Relaxed structures: Fm-3m Pd(100) on I4/mmm Ba2ZrS4(001)

13 cells of Pd(100) on 4 of Ba2ZrS4(001), with [05-1] along [010]; the film is strained by −0.2% and −0.2% in the plane and +0.4% along its normal. The learned potential PET-MAD placed the film on the substrate, for up to three pairs of terminations. DFT then relaxed up to 6 Å on each side of the interface, with the rest of the substrate held and the rest of the film rigid, and the same atoms of each slab alone.

The strained slab of Fm-3m Pd(100) alone (Pd78), relaxed in r2SCAN+rVV10:
78
Lattice="9.917 0 0 0 9.917 0 0 0 23.04" pbc="T T F"
Pd 8.728 0.734 6.691
Pd 2.624 1.495 6.689
Pd 6.439 2.262 6.692
Pd 0.336 3.021 6.689
Pd 4.149 3.782 6.69
Pd 7.968 4.548 6.69
Pd 1.862 5.31 6.69
Pd 5.677 6.07 6.691
Pd 9.492 6.836 6.691
Pd 3.388 7.597 6.691
Pd 7.205 8.362 6.691
Pd 1.099 9.123 6.69
Pd 4.915 9.886 6.69
Pd 6.819 0.351 8.616
Pd 0.718 1.115 8.615
Pd 4.531 1.876 8.615
Pd 8.345 2.64 8.617
Pd 2.242 3.401 8.616
Pd 6.057 4.163 8.616
Pd 9.872 4.928 8.616
Pd 3.768 5.689 8.616
Pd 7.583 6.453 8.616
Pd 1.48 7.216 8.617
Pd 5.295 7.978 8.614
Pd 9.109 8.743 8.616
Pd 3.006 9.504 8.615
Pd 8.726 0.732 10.552
Pd 2.623 1.493 10.554
Pd 6.437 2.256 10.554
Pd 0.335 3.019 10.553
Pd 4.148 3.782 10.553
Pd 7.963 4.545 10.554
Pd 1.861 5.309 10.554
Pd 5.675 6.071 10.552
Pd 9.488 6.833 10.554
Pd 3.387 7.597 10.553
Pd 7.2 8.36 10.553
Pd 1.097 9.122 10.553
Pd 4.912 9.885 10.553
Pd 6.819 0.349 12.489
Pd 0.716 1.112 12.489
Pd 4.53 1.875 12.489
Pd 8.345 2.638 12.489
Pd 2.242 3.401 12.489
Pd 6.056 4.163 12.489
Pd 9.87 4.926 12.489
Pd 3.767 5.689 12.489
Pd 7.582 6.452 12.489
Pd 1.479 7.215 12.489
Pd 5.293 7.978 12.489
Pd 9.107 8.741 12.489
Pd 3.005 9.503 12.489
Pd 8.726 0.73 14.426
Pd 2.623 1.493 14.426
Pd 6.437 2.256 14.426
Pd 0.335 3.018 14.426
Pd 4.149 3.781 14.426
Pd 7.963 4.544 14.426
Pd 1.861 5.307 14.426
Pd 5.675 6.07 14.426
Pd 9.489 6.833 14.426
Pd 3.386 7.596 14.426
Pd 7.2 8.358 14.426
Pd 1.098 9.121 14.426
Pd 4.912 9.884 14.426
Pd 6.819 0.348 16.351
Pd 0.716 1.111 16.351
Pd 4.53 1.874 16.351
Pd 8.345 2.636 16.351
Pd 2.242 3.399 16.351
Pd 6.056 4.162 16.351
Pd 9.87 4.925 16.351
Pd 3.768 5.688 16.351
Pd 7.582 6.451 16.351
Pd 1.479 7.213 16.351
Pd 5.293 7.976 16.351
Pd 9.107 8.739 16.351
Pd 3.005 9.502 16.351
